Relaxed point defects in Li2SiTeS2 (Cmc21)

Each is one defect in a periodic cell, named by the atoms that it adds and removes. Nearby atoms may have rearranged, and its site needn't be the most stable one. Unless it was free, the lattice is the bulk crystal's, which may come from another functional.

S in place of one Li atom (Li15S17Si8Te8, charge +2, atomic moments summing to 0.6 μB), relaxed in r2SCAN:
48
Lattice="0 7.0545 -6.6239 0 7.0545 6.6239 11.6717 0 0" pbc="T T T"
Te 0.056 5.84 -4.311
S 9.965 9.306 -4.193
Te 5.904 9.5 -4.068
S 4.067 5.723 -3.974
S 2 9.122 -3.995
S 7.633 5.78 -3.928
Si 11.639 8.249 -3.61
Si 5.862 4.799 -3.438
Li 2.209 4.455 -3.121
Li 9.508 4.49 -3.136
Li 8.112 8.013 -3.037
Li 3.925 7.847 -2.934
Te 11.65 8.292 -1.056
Te 11.506 1.105 -1.02
S 1.742 4.994 -0.857
Te 5.71 4.66 -0.836
S 9.8 4.915 -0.788
Te 5.85 11.733 -0.826
S 1.761 11.85 -0.836
S 9.822 11.947 -0.787
S 7.459 1.227 -0.685
S 7.62 8.354 -0.673
S 4.04 8.355 -0.626
S 3.924 1.19 -0.308
Si 11.613 5.82 -0.306
Si 11.657 12.753 -0.251
Si 5.838 9.28 -0.108
Si 5.852 2.314 0.037
Li 9.331 2.701 0.119
Li 2.181 9.647 0.197
Li 9.433 9.7 0.185
Li 3.566 6.149 0.309
Li 7.941 6.129 0.257
Li 3.607 12.861 0.321
Li 7.969 13.149 0.327
S 2.45 2.411 0.553
Te -0.001 5.951 2.275
Te 5.856 9.427 2.477
S 1.827 9.297 2.593
S 9.888 9.307 2.576
S 4.078 5.826 2.678
S 7.658 5.79 2.651
Si 0.019 8.366 3.003
Si 5.867 4.905 3.234
Li 2.203 4.549 3.413
Li 9.53 4.477 3.449
Li 8.015 8.013 3.528
Li 3.637 8.025 3.557

S in place of one Si atom (Li16S17Si7Te8, charge +2), loosely relaxed in r2SCAN:
48
Lattice="0 7.0545 -6.6239 0 7.0545 6.6239 11.6717 0 0" pbc="T T T"
Te 5.829 9.468 -4.263
Te 0.041 5.867 -4.206
S 4.059 5.769 -4.062
S 7.641 5.766 -4.055
S 1.697 9.226 -3.92
S 9.953 9.202 -3.932
Si 5.848 4.823 -3.527
S 11.666 8.299 -3.399
Li 3.798 7.922 -3.055
Li 7.863 7.92 -3.051
Li 2.355 4.487 -2.962
Li 9.384 4.49 -3.006
Te 5.84 4.657 -0.957
Te 0.002 1.18 -0.883
Te 5.838 11.7 -0.942
S 4.046 1.273 -0.733
S 7.624 1.265 -0.72
Te 11.669 8.128 -0.735
S 4.036 8.321 -0.712
S 7.629 8.315 -0.711
S 1.79 11.883 -0.683
S 9.878 11.887 -0.689
S 1.821 4.757 -0.617
S 9.863 4.758 -0.64
Si 11.67 12.839 -0.259
Si 5.836 2.223 -0.221
Si 0.003 5.638 -0.166
Si 5.835 9.264 -0.197
Li 2.216 2.507 0.172
Li 9.461 2.511 0.158
Li 3.716 6.1 0.232
Li 7.97 6.095 0.228
Li 3.725 13.16 0.182
Li 7.95 13.156 0.192
Li 2.308 9.684 0.257
Li 9.361 9.682 0.253
Te 0.007 6.027 2.409
Te 5.833 9.437 2.369
S 4.038 5.788 2.603
S 7.629 5.787 2.598
S 1.763 9.427 2.622
S 9.867 9.387 2.619
Si 5.834 4.855 3.124
Si 11.658 8.484 3.157
Li 3.669 8.04 3.499
Li 7.985 8.027 3.515
Li 2.201 4.596 3.568
Li 9.47 4.595 3.559

S in place of one Si atom (Li16S17Si7Te8, charge +1, atomic moments summing to 0.6 μB), loosely relaxed in r2SCAN:
48
Lattice="0 7.0545 -6.6239 0 7.0545 6.6239 11.6717 0 0" pbc="T T T"
Te 0.023 5.824 -4.287
Te 5.828 9.458 -4.242
S 9.949 9.275 -4.057
S 4.05 5.776 -4.039
S 7.638 5.775 -4.034
S 1.708 9.286 -4.047
Si 5.844 4.836 -3.514
S 11.666 8.363 -3.483
Li 3.708 7.97 -3.076
Li 7.952 7.971 -3.076
Li 2.257 4.512 -3.005
Li 9.455 4.516 -3.03
Te 0.002 1.106 -0.862
Te 5.839 4.654 -0.942
Te 5.839 11.708 -0.932
S 4.04 1.267 -0.707
S 7.626 1.262 -0.699
S 9.881 4.835 -0.659
S 4.041 8.326 -0.714
S 7.63 8.324 -0.712
S 1.812 11.822 -0.713
S 9.865 11.823 -0.71
S 1.799 4.832 -0.645
Te 0.004 8.224 -0.585
Si 5.834 2.213 -0.202
Si 5.836 9.266 -0.199
Si 0.003 12.744 -0.236
Si 0.002 5.744 -0.107
Li 2.174 2.561 0.111
Li 9.498 2.564 0.097
Li 3.698 6.102 0.223
Li 7.984 6.1 0.223
Li 3.682 13.136 0.196
Li 7.995 13.134 0.202
Li 2.276 9.644 0.297
Li 9.4 9.641 0.298
Te 5.834 9.45 2.373
Te 0.001 5.953 2.464
S 4.041 5.786 2.602
S 7.635 5.778 2.603
S 9.872 9.341 2.683
S 1.776 9.359 2.68
Si 5.836 4.853 3.125
Si 11.664 8.401 3.193
Li 2.189 4.558 3.55
Li 3.675 8.026 3.524
Li 7.984 8.015 3.533
Li 9.488 4.551 3.551

Te in place of one Li atom (Li15S16Si8Te9, charge +1), loosely relaxed in r2SCAN:
48
Lattice="0 7.0545 -6.6239 0 7.0545 6.6239 11.6717 0 0" pbc="T T T"
Te 11.66 5.897 -4.304
S 9.941 9.334 -4.15
Te 5.897 9.485 -4.133
S 4.077 5.748 -4.029
S 7.656 5.789 -3.975
S 1.892 9.212 -3.666
Si 5.873 4.826 -3.488
Si 11.609 8.295 -3.499
Li 2.157 4.459 -3.272
Li 9.519 4.437 -3.175
Li 8.095 8.041 -3.088
Li 3.859 7.872 -2.951
S 1.877 5.235 -0.977
Te 5.84 4.697 -0.888
Te 11.486 8.248 -0.946
Te 5.813 11.724 -0.853
S 9.925 4.737 -0.8
S 7.554 1.23 -0.685
S 7.572 8.299 -0.706
S 1.714 11.747 -0.686
S 9.776 11.769 -0.736
S 4.023 8.339 -0.62
S 3.98 1.363 -0.53
Si 11.63 5.808 -0.282
Si 11.574 12.699 -0.262
Si 5.902 2.311 -0.056
Si 5.819 9.267 -0.125
Li 9.56 2.479 0.076
Li 8.068 6.057 0.221
Li 2.077 9.529 0.193
Li 9.342 9.609 0.235
Li 3.549 13.03 0.243
Li 7.997 13.112 0.26
Li 3.737 6.169 0.371
Te 2.468 3.019 0.608
Te 0.001 5.841 2.29
Te 5.864 9.433 2.457
S 7.631 5.797 2.628
S 9.855 9.238 2.55
S 1.761 9.257 2.569
S 4.053 5.866 2.75
Si 11.643 8.288 3.054
Si 5.846 4.896 3.214
Li 9.47 4.467 3.494
Li 2.202 4.57 3.619
Li 8.027 8.003 3.554
Li 3.61 8.107 3.579
Te 11.64 8.016 5.573

Te in place of one Li atom (Li15S16Si8Te9, charge +3), relaxed in r2SCAN:
48
Lattice="0 7.0545 -6.6239 0 7.0545 6.6239 11.6717 0 0" pbc="T T T"
Te 5.575 9.436 -4.32
S 4.041 5.729 -4.061
Te 11.669 5.902 -4.119
S 7.613 5.788 -3.959
S 9.786 9.328 -3.989
S 1.735 9.26 -3.821
Si 5.834 4.803 -3.521
Si 11.482 8.312 -3.422
Li 2.215 4.53 -3.094
Li 7.909 7.996 -3.062
Li 9.45 4.505 -3.045
Li 3.631 7.795 -2.953
Te 5.961 11.682 -0.955
Te 5.665 4.564 -0.948
Te 0.032 8.273 -0.869
S 4.245 0.997 -0.808
Te 0.144 1.244 -0.8
S 7.776 1.3 -0.719
S 9.81 4.889 -0.677
S 1.738 4.994 -0.685
S 4.122 8.345 -0.704
S 7.737 8.357 -0.706
S 9.931 12.118 -0.706
S 1.829 11.866 -0.649
Si 5.989 2.179 -0.216
Si 5.934 9.258 -0.194
Si 11.531 5.853 -0.085
Si 0.094 12.81 -0.044
Li 7.854 6.111 0.145
Li 3.797 12.89 0.218
Li 9.502 2.714 0.29
Li 3.663 6.245 0.334
Li 2.329 9.661 0.273
Li 9.472 9.792 0.278
Li 8.017 13.215 0.317
Te 2.565 2.602 0.378
Te 5.952 9.439 2.37
S 7.598 5.686 2.504
Te 11.642 5.992 2.474
S 3.994 5.755 2.637
S 9.968 9.339 2.717
S 1.922 9.362 2.656
Si 5.809 4.834 3.112
Si 0.121 8.455 3.103
Li 3.781 8.016 3.366
Li 8.09 7.908 3.472
Li 9.438 4.519 3.587
Li 2.141 4.592 3.611

Te in place of one Li atom (Li15S16Si8Te9, charge -1), loosely relaxed in r2SCAN:
48
Lattice="0 7.0545 -6.6239 0 7.0545 6.6239 11.6717 0 0" pbc="T T T"
Te 11.647 5.85 -4.21
Te 5.771 9.455 -4.172
S 9.827 9.26 -4.053
S 7.657 5.807 -4.006
S 4.079 5.74 -3.944
S 1.719 9.177 -3.911
Si 5.891 4.834 -3.447
Si 11.592 8.311 -3.428
Li 2.238 4.338 -3.145
Li 7.965 8.059 -3.06
Li 9.496 4.5 -3.006
Li 3.556 7.922 -2.989
S 1.799 5.786 -0.977
Te 0.31 1.015 -0.856
Te 6.241 4.618 -0.911
Te 11.308 8.412 -0.837
Te 5.748 11.714 -0.848
S 4.332 1.13 -0.681
S 1.714 11.716 -0.677
S 9.773 11.819 -0.698
S 7.859 1.242 -0.564
Te 2.741 3.489 -0.594
S 9.98 4.808 -0.639
S 4.074 8.27 -0.63
S 7.626 8.359 -0.641
Si 11.596 12.717 -0.177
Si 6.051 2.178 -0.111
Si 11.581 6.026 -0.111
Si 5.819 9.27 -0.127
Li 2.039 9.446 0.097
Li 9.831 2.513 0.187
Li 7.967 13.104 0.244
Li 3.965 5.95 0.269
Li 8.189 6.161 0.34
Li 3.501 13.092 0.304
Li 9.284 9.743 0.469
Te 11.618 5.877 2.434
Te 5.858 9.445 2.445
S 1.74 9.207 2.47
S 4.018 5.823 2.69
S 7.598 5.773 2.688
S 9.862 9.248 2.795
Si 5.788 4.848 3.196
Si 0.021 8.302 3.224
Li 2.144 4.393 3.51
Li 9.442 4.406 3.539
Li 3.621 8.115 3.588
Li 7.998 7.973 3.669

Te in place of one Li atom (Li15S16Si8Te9, charge +2, atomic moments summing to 0.6 μB), loosely relaxed in r2SCAN:
48
Lattice="0 7.0545 -6.6239 0 7.0545 6.6239 11.6717 0 0" pbc="T T T"
Te 0.005 5.923 -4.196
Te 5.831 9.434 -4.211
S 4.049 5.745 -4.01
S 7.624 5.782 -3.963
S 9.862 9.343 -4.029
S 1.808 9.298 -3.798
Si 5.846 4.805 -3.498
Si 11.561 8.328 -3.452
Li 2.186 4.502 -3.141
Li 9.484 4.496 -3.094
Li 8.003 8.01 -3.066
Li 3.771 7.904 -3.005
Te 11.622 1.129 -0.908
Te 5.732 4.605 -0.912
Te 0.01 8.281 -0.89
Te 5.902 11.713 -0.907
S 1.786 5.086 -0.754
S 4.207 1.092 -0.693
S 7.734 1.273 -0.715
S 9.847 4.853 -0.719
S 7.68 8.337 -0.696
S 4.082 8.367 -0.684
S 1.787 11.848 -0.664
S 9.868 11.916 -0.692
Si 5.895 9.273 -0.171
Si 5.988 2.21 -0.133
Si 11.557 5.858 -0.14
Si 0.003 12.776 -0.14
Li 9.5 2.654 0.239
Li 7.917 6.094 0.191
Li 3.713 6.238 0.33
Li 2.259 9.648 0.289
Li 9.462 9.683 0.255
Li 3.711 12.953 0.259
Li 8.022 13.165 0.288
Te 2.547 2.766 0.409
Te 11.639 5.938 2.412
Te 5.904 9.431 2.397
S 4.029 5.754 2.648
S 7.616 5.761 2.572
S 9.927 9.331 2.632
S 1.861 9.306 2.671
Si 0.043 8.394 3.112
Si 5.844 4.84 3.152
Li 3.732 8.005 3.462
Li 8.065 7.982 3.494
Li 9.443 4.509 3.566
Li 2.166 4.604 3.615

Te in place of one Si atom (Li16S16Si7Te9, charge +2), relaxed in r2SCAN:
48
Lattice="0 7.0545 -6.6239 0 7.0545 6.6239 11.6717 0 0" pbc="T T T"
Te 5.845 9.507 -4.291
Te 0.022 5.695 -4.235
S 4.048 5.76 -4.075
S 7.638 5.757 -4.071
S 2.033 9.333 -4.002
S 9.612 9.317 -4.012
Si 5.842 4.823 -3.545
Te 11.663 8.328 -3.4
Li 2.351 4.461 -2.968
Li 9.359 4.462 -2.991
Li 3.854 7.9 -3.042
Li 7.818 7.89 -3.033
Te 5.839 4.661 -0.97
Te 5.838 11.699 -0.94
Te 0.002 1.128 -0.849
S 4.042 1.274 -0.737
S 7.623 1.265 -0.734
S 9.869 4.821 -0.652
S 4.038 8.318 -0.709
S 7.629 8.313 -0.706
S 1.802 11.837 -0.709
S 9.872 11.84 -0.717
S 1.811 4.822 -0.641
Te 11.669 8.201 -0.599
Si 5.835 2.221 -0.26
Si 0.001 12.762 -0.261
Si 5.835 9.256 -0.2
Si 0.002 5.672 -0.095
Li 2.232 2.565 0.147
Li 9.437 2.564 0.135
Li 3.718 6.104 0.227
Li 7.963 6.1 0.228
Li 3.703 13.155 0.171
Li 7.973 13.151 0.176
Li 2.34 9.686 0.305
Li 9.328 9.688 0.3
Te 5.838 9.442 2.365
Te 0.005 5.954 2.463
S 4.048 5.821 2.592
S 7.622 5.827 2.594
S 1.77 9.368 2.659
S 9.887 9.351 2.652
Si 5.837 4.898 3.127
Si 11.667 8.42 3.201
Li 2.253 4.585 3.55
Li 9.418 4.581 3.539
Li 3.69 8.044 3.507
Li 7.985 8.041 3.516

Li in place of one S atom (Li17S15Si8Te8, charge +1), loosely relaxed in r2SCAN:
48
Lattice="0 7.0545 -6.6239 0 7.0545 6.6239 11.6717 0 0" pbc="T T T"
Te 11.593 6.031 -4.171
Te 5.708 9.448 -4.136
S 4.03 5.753 -3.947
S 7.604 5.796 -3.92
S 9.855 9.35 -3.942
Si 0.169 8.619 -3.651
Si 5.837 4.827 -3.411
Li 9.486 4.497 -3.054
Li 2.05 4.67 -3.126
Li 8.03 8.031 -3.033
Li 3.873 7.822 -2.808
Li 2.039 2.478 -1.507
Te 0.173 8.121 -0.955
Te 11.501 1.066 -0.834
Te 5.831 4.659 -0.833
Te 5.841 11.705 -0.83
S 9.896 4.775 -0.671
S 7.497 1.238 -0.619
S 7.634 8.302 -0.639
S 9.852 11.799 -0.619
S 3.876 1.313 -0.53
S 1.827 4.649 -0.544
S 4.04 8.348 -0.533
S 1.777 11.811 -0.543
Si 0.016 5.71 -0.156
Si 5.747 2.23 -0.091
Si 5.873 9.262 -0.082
Si 11.628 12.724 -0.047
Li 9.624 9.51 0.192
Li 9.356 2.598 0.342
Li 3.673 6.075 0.28
Li 8.045 6.075 0.288
Li 3.659 13.095 0.297
Li 8.014 13.112 0.319
Li 2.157 9.589 0.385
Li 2.267 2.648 1.097
Te 11.645 5.881 2.434
Te 5.887 9.449 2.487
S 9.89 9.303 2.624
S 4.021 5.749 2.671
S 7.604 5.765 2.676
S 1.802 9.281 2.802
Si 5.828 4.834 3.231
Si 11.62 8.322 3.21
Li 9.462 4.473 3.615
Li 3.791 7.963 3.559
Li 8.035 8.007 3.613
Li 2.155 4.82 3.782

Li in place of one S atom (Li17S15Si8Te8, charge +3), loosely relaxed in r2SCAN:
48
Lattice="0 7.0545 -6.6239 0 7.0545 6.6239 11.6717 0 0" pbc="T T T"
Li 3.398 8.114 -4.751
Te 0.271 6.095 -4.237
Te 5.715 9.564 -4.239
S 4.152 5.873 -4.025
S 9.825 9.455 -4.03
S 7.695 5.854 -3.935
Si 5.928 4.822 -3.529
Si 10.991 8.054 -3.179
Li 7.87 8.173 -3.21
Li 9.584 4.517 -3.076
Li 2.326 4.676 -2.967
Li 5.205 7.41 -2.331
Li 2.004 2.599 -1.045
Te 11.412 1.116 -0.861
Te 5.74 4.604 -0.95
S 7.304 8.188 -0.852
Te 5.891 11.742 -0.925
Te 11.459 8.223 -0.794
S 7.459 1.224 -0.736
S 9.857 4.788 -0.683
S 3.815 8.48 -0.736
S 1.794 4.93 -0.625
S 1.693 11.828 -0.614
S 9.78 11.82 -0.552
S 3.876 1.199 -0.531
Si 5.717 2.193 -0.171
Si 5.653 9.319 -0.202
Si 11.564 12.794 -0.202
Si 11.616 5.72 -0.102
Li 9.241 2.593 0.149
Li 3.712 12.947 0.132
Li 7.931 6.032 0.194
Li 3.631 6.233 0.255
Li 9.133 9.561 0.251
Li 7.959 13.194 0.298
Li 2.111 9.698 0.491
Te 5.861 9.462 2.351
Te 11.652 5.956 2.466
S 7.67 5.797 2.586
S 4.099 5.942 2.603
S 9.863 9.377 2.577
S 1.768 9.396 2.909
Si 5.854 4.963 3.141
Si 11.589 8.411 3.208
Li 8.043 8.029 3.519
Li 3.733 8.072 3.61
Li 9.443 4.636 3.698
Li 2.271 4.961 3.7

Li in place of one S atom (Li17S15Si8Te8, charge -1), loosely relaxed in r2SCAN:
48
Lattice="0 7.0545 -6.6239 0 7.0545 6.6239 11.6717 0 0" pbc="T T T"
Si 0.222 8.803 -4.379
Te 0.138 6.151 -4.227
Te 5.864 9.494 -4.197
S 9.805 9.384 -4.123
S 4.048 5.633 -3.989
S 7.641 5.771 -3.967
Si 5.883 4.77 -3.466
Li 9.674 4.482 -3.215
Li 2.047 4.374 -3.093
Li 8.268 7.972 -3.027
Li 4.273 7.681 -2.891
Li 1.632 9.682 -2.246
Te 11.529 7.967 -1.044
Te 5.828 4.601 -0.885
Te 5.838 11.724 -0.893
S 9.848 4.66 -0.84
Te 0.038 1.204 -0.674
S 7.527 1.184 -0.727
S 1.821 4.717 -0.728
S 7.449 8.233 -0.724
S 3.834 8.459 -0.708
S 1.745 11.721 -0.707
S 9.877 11.85 -0.661
S 3.951 1.243 -0.551
Si 11.637 5.635 -0.253
Si 5.727 9.275 -0.188
Si 5.786 2.16 -0.139
Si 11.654 12.815 -0.084
Li 9.384 2.544 0.198
Li 8.111 5.986 0.217
Li 3.542 6.118 0.194
Li 9.562 9.497 0.159
Li 2.106 2.602 0.35
Li 3.607 13.03 0.27
Li 8.06 13.122 0.284
Li 1.751 9.441 0.455
Te 11.58 5.806 2.331
Te 5.906 9.404 2.391
S 7.673 5.783 2.641
S 4.129 5.919 2.594
S 9.943 9.271 2.55
S 1.791 9.133 2.745
Si 5.868 4.897 3.158
Si 11.615 8.158 3.253
Li 8.135 8.033 3.513
Li 9.545 4.437 3.56
Li 3.777 8.172 3.632
Li 2.118 5.623 3.789

Li in place of one S atom (Li17S15Si8Te8, charge +2, atomic moments summing to 0.5 μB), loosely relaxed in r2SCAN:
48
Lattice="0 7.0545 -6.6239 0 7.0545 6.6239 11.6717 0 0" pbc="T T T"
Te 5.778 9.411 -4.205
Te 11.55 5.884 -4.116
S 4.034 5.731 -3.978
S 7.611 5.714 -3.958
S 9.7 9.304 -3.908
Si 5.822 4.782 -3.454
Si 11.44 8.301 -3.373
Li 2.103 4.626 -3.111
Li 9.409 4.377 -2.993
Li 7.914 7.914 -3.022
Li 3.987 7.796 -2.871
Li 1.987 2.486 -1.3
Te 5.872 4.63 -0.868
Te 5.821 11.746 -0.88
Te 11.46 1.041 -0.786
Te 0 8.139 -0.813
S 7.582 1.206 -0.684
S 7.514 8.281 -0.68
S 3.961 1.321 -0.604
S 9.942 4.719 -0.637
S 1.891 4.798 -0.611
S 3.92 8.483 -0.64
S 9.838 11.744 -0.619
S 1.759 11.836 -0.473
Si 5.835 2.182 -0.178
Si 0.029 5.685 -0.092
Si 5.785 9.303 -0.134
Si 11.583 12.718 -0.052
Li 3.732 6.277 0.166
Li 9.356 2.555 0.333
Li 8.073 6.074 0.253
Li 9.415 9.519 0.26
Li 8.014 13.087 0.284
Li 3.649 13.164 0.295
Li 2.094 9.637 0.476
Li 3.453 3.63 0.994
Te 5.835 9.409 2.434
S 4.013 5.627 2.535
Te 11.664 5.836 2.485
S 7.608 5.757 2.623
S 9.862 9.25 2.633
S 1.762 9.255 2.898
Si 5.862 4.792 3.183
Si 11.584 8.281 3.266
Li 3.749 7.915 3.525
Li 9.43 4.488 3.634
Li 8.003 7.977 3.558
Li 2.201 4.894 3.876

Li in place of one Te atom (Li17S16Si8Te7, charge +1), loosely relaxed in r2SCAN:
48
Lattice="0 7.0545 -6.6239 0 7.0545 6.6239 11.6717 0 0" pbc="T T T"
Si 0.013 8.351 -4.528
Te 11.67 5.849 -4.168
Te 5.851 9.422 -4.229
S 7.636 5.698 -4.051
S 4.038 5.692 -4.046
S 9.95 9.298 -3.858
S 1.745 9.291 -3.842
Si 5.839 4.763 -3.524
Li 3.709 7.919 -3.124
Li 7.994 7.921 -3.118
Li 2.267 4.54 -2.837
Li 9.404 4.55 -2.826
Li 11.659 10.032 -2.009
Te 5.848 4.55 -0.952
Te 5.821 11.623 -0.942
S 4.053 1.157 -0.65
S 4.033 8.233 -0.725
S 7.644 8.259 -0.722
S 1.713 11.523 -0.728
S 9.921 11.56 -0.733
Te 0.037 0.949 -0.598
S 7.666 1.171 -0.643
S 1.725 4.759 -0.54
S 9.942 4.808 -0.536
Si 0.015 6.076 -0.387
Si 5.855 2.107 -0.177
Si 5.832 9.172 -0.215
Si 11.661 12.538 -0.065
Li 3.666 5.981 0.182
Li 8.005 6.019 0.199
Li 3.645 12.979 0.178
Li 8.005 12.992 0.167
Li 2.413 2.642 0.38
Li 9.326 2.658 0.356
Li 2.427 9.551 0.529
Li 9.139 9.649 0.586
Te 5.848 9.376 2.362
Te 0.001 6.077 2.505
S 4.057 5.781 2.587
S 7.598 5.799 2.597
S 1.81 9.392 2.852
S 9.889 9.405 2.862
Si 5.831 4.819 3.114
Si 0.011 8.428 3.194
Li 9.483 4.647 3.441
Li 2.177 4.637 3.455
Li 3.693 7.979 3.584
Li 8.013 7.988 3.596

Li in place of one Te atom (Li17S16Si8Te7, charge +3), loosely relaxed in r2SCAN:
48
Lattice="0 7.0545 -6.6239 0 7.0545 6.6239 11.6717 0 0" pbc="T T T"
Te 5.839 9.376 -4.331
S 4.012 5.545 -4.177
S 7.667 5.54 -4.177
Te 0.007 5.973 -4.158
Si 0 8.442 -4.072
S 9.844 9.297 -3.959
S 1.824 9.302 -3.939
Si 5.838 4.675 -3.594
Li 3.742 7.808 -3.205
Li 7.933 7.803 -3.198
Li 2.21 4.377 -3.025
Li 9.48 4.376 -3.035
Te 5.838 4.626 -1.026
Te 5.831 11.654 -0.993
Te 11.665 1.099 -0.895
S 4.026 1.276 -0.82
S 7.634 1.272 -0.824
S 3.981 8.345 -0.814
S 7.685 8.346 -0.808
S 1.797 4.894 -0.632
S 9.876 4.907 -0.639
S 1.719 11.693 -0.582
S 9.943 11.697 -0.582
Si 5.832 9.177 -0.356
Si 5.832 2.188 -0.278
Si 11.668 12.779 -0.117
Li 3.679 13.18 0.09
Li 7.985 13.182 0.09
Si 0 5.266 0.209
Li 3.792 6.164 0.234
Li 7.883 6.168 0.242
Li 2.377 2.595 0.283
Li 9.279 2.605 0.27
Li 11.665 9.99 0.579
Li 3.224 10.211 0.726
Li 8.427 10.231 0.735
Te 5.833 9.293 2.275
S 9.94 9.246 2.484
S 1.734 9.252 2.496
S 4.037 5.692 2.566
S 7.645 5.689 2.573
Te 0.005 5.781 2.639
Si 5.839 4.762 3.063
Si 0.001 8.309 3.141
Li 3.671 7.921 3.447
Li 8.002 7.923 3.444
Li 2.307 4.46 3.681
Li 9.378 4.451 3.679

Li in place of one Te atom (Li17S16Si8Te7, charge -1), loosely relaxed in r2SCAN:
48
Lattice="0 7.0545 -6.6239 0 7.0545 6.6239 11.6717 0 0" pbc="T T T"
Te 0 6 -4.193
Te 5.835 9.413 -4.231
S 9.851 9.377 -4.151
S 1.813 9.377 -4.14
S 4.024 5.697 -4.047
S 7.651 5.698 -4.045
Si 5.838 4.805 -3.516
Si 11.666 8.586 -3.28
Li 3.542 8.026 -3.182
Li 8.129 8.027 -3.179
Li 2.034 4.503 -3.014
Li 9.644 4.499 -3.017
Te 11.67 1.014 -0.864
Te 5.838 4.612 -0.938
Te 5.838 11.674 -0.927
S 7.636 1.249 -0.699
S 4.027 1.257 -0.698
S 1.746 4.915 -0.693
S 9.926 4.904 -0.694
S 4.032 8.298 -0.725
S 7.647 8.299 -0.72
Li 11.632 8.648 -0.735
S 1.761 11.659 -0.655
S 9.917 11.652 -0.657
Si 5.833 2.17 -0.185
Si 11.667 6.114 -0.186
Si 5.838 9.215 -0.231
Si 0.002 12.675 -0.063
Li 9.558 2.674 0.143
Li 2.105 2.684 0.152
Li 3.627 6.025 0.208
Li 8.051 6.023 0.21
Li 3.581 13.122 0.189
Li 8.096 13.12 0.19
Li 2.759 9.895 0.64
Li 8.887 9.916 0.656
Te 5.841 9.399 2.369
Te 0.002 5.83 2.49
S 4.044 5.749 2.618
S 7.631 5.75 2.619
S 1.775 9.242 2.696
S 9.904 9.239 2.685
Si 5.838 4.81 3.112
Si 0.003 8.211 3.207
Li 2.155 4.433 3.537
Li 9.519 4.432 3.533
Li 3.642 7.96 3.561
Li 8.041 7.96 3.561

Li in place of one Te atom (Li17S16Si8Te7, charge +2, atomic moments summing to 0.5 μB), loosely relaxed in r2SCAN:
48
Lattice="0 7.0545 -6.6239 0 7.0545 6.6239 11.6717 0 0" pbc="T T T"
Si 0.005 8.352 -4.524
Te 5.841 9.444 -4.26
Te -0.001 5.848 -4.179
S 4.032 5.686 -4.065
S 7.641 5.691 -4.068
S 9.944 9.283 -3.86
S 1.735 9.275 -3.839
Si 5.838 4.759 -3.552
Li 3.742 7.909 -3.15
Li 7.945 7.914 -3.148
Li 2.264 4.534 -2.874
Li 9.408 4.539 -2.873
Li 11.663 10.163 -2.076
Te 5.847 4.556 -0.98
Te 5.826 11.648 -0.964
S 4.032 8.257 -0.76
S 7.645 8.272 -0.759
S 4.051 1.168 -0.669
S 7.651 1.172 -0.664
S 1.729 11.546 -0.723
S 9.924 11.565 -0.729
Te 0.032 0.944 -0.617
S 1.776 4.772 -0.513
S 9.895 4.805 -0.519
Si 5.835 9.19 -0.256
Si 5.85 2.121 -0.196
Si 11.666 12.532 -0.072
Si 0.007 5.769 -0.024
Li 3.744 6.04 0.192
Li 7.931 6.064 0.204
Li 3.66 13.01 0.166
Li 7.997 13.014 0.161
Li 2.47 2.615 0.425
Li 9.259 2.619 0.389
Li 2.575 9.656 0.559
Li 9.049 9.703 0.587
Te 5.845 9.378 2.323
S 4.066 5.808 2.57
S 7.598 5.819 2.577
Te 0.002 5.988 2.604
S 1.808 9.36 2.835
S 9.878 9.364 2.839
Si 5.834 4.837 3.098
Si 0.006 8.437 3.201
Li 2.287 4.601 3.489
Li 9.381 4.607 3.476
Li 3.725 7.982 3.582
Li 7.967 7.987 3.589

Li in place of one Si atom (Li17S16Si7Te8, charge -3), loosely relaxed in r2SCAN:
48
Lattice="0 7.0545 -6.6239 0 7.0545 6.6239 11.6717 0 0" pbc="T T T"
Te 0 5.967 -4.322
Te 5.837 9.463 -4.211
S 2.071 9.49 -4.141
S 9.605 9.501 -4.15
S 4.039 5.782 -3.966
S 7.63 5.788 -3.963
Li -0.001 8.691 -3.753
Si 5.835 4.856 -3.465
Li 1.997 4.506 -3.185
Li 9.673 4.506 -3.193
Li 3.536 8.122 -3.111
Li 8.151 8.127 -3.108
Te 0.003 8.115 -0.957
Te 0.002 1.033 -0.95
Te 5.835 4.626 -0.884
Te 5.837 11.686 -0.909
S 1.775 4.788 -0.767
S 9.894 4.792 -0.776
S 4.059 1.236 -0.711
S 7.613 1.234 -0.709
S 4.05 8.291 -0.667
S 7.626 8.29 -0.664
S 1.809 11.775 -0.743
S 9.861 11.779 -0.743
Si 11.67 5.786 -0.204
Si 5.838 9.233 -0.17
Si 5.836 2.17 -0.145
Si 0 12.667 -0.124
Li 2.171 2.586 0.245
Li 9.509 2.588 0.235
Li 3.592 6.025 0.226
Li 8.079 6.021 0.228
Li 2.036 9.511 0.182
Li 9.642 9.513 0.181
Li 3.552 13.133 0.274
Li 8.12 13.134 0.278
Te 11.668 5.828 2.396
Te 5.836 9.47 2.418
S 4.069 5.853 2.625
S 7.595 5.857 2.626
S 1.798 9.249 2.606
S 9.874 9.247 2.605
Si 5.833 4.855 3.118
Si 0.001 8.269 3.121
Li 2.223 4.447 3.473
Li 9.442 4.451 3.473
Li 3.661 8.051 3.547
Li 8.012 8.052 3.549
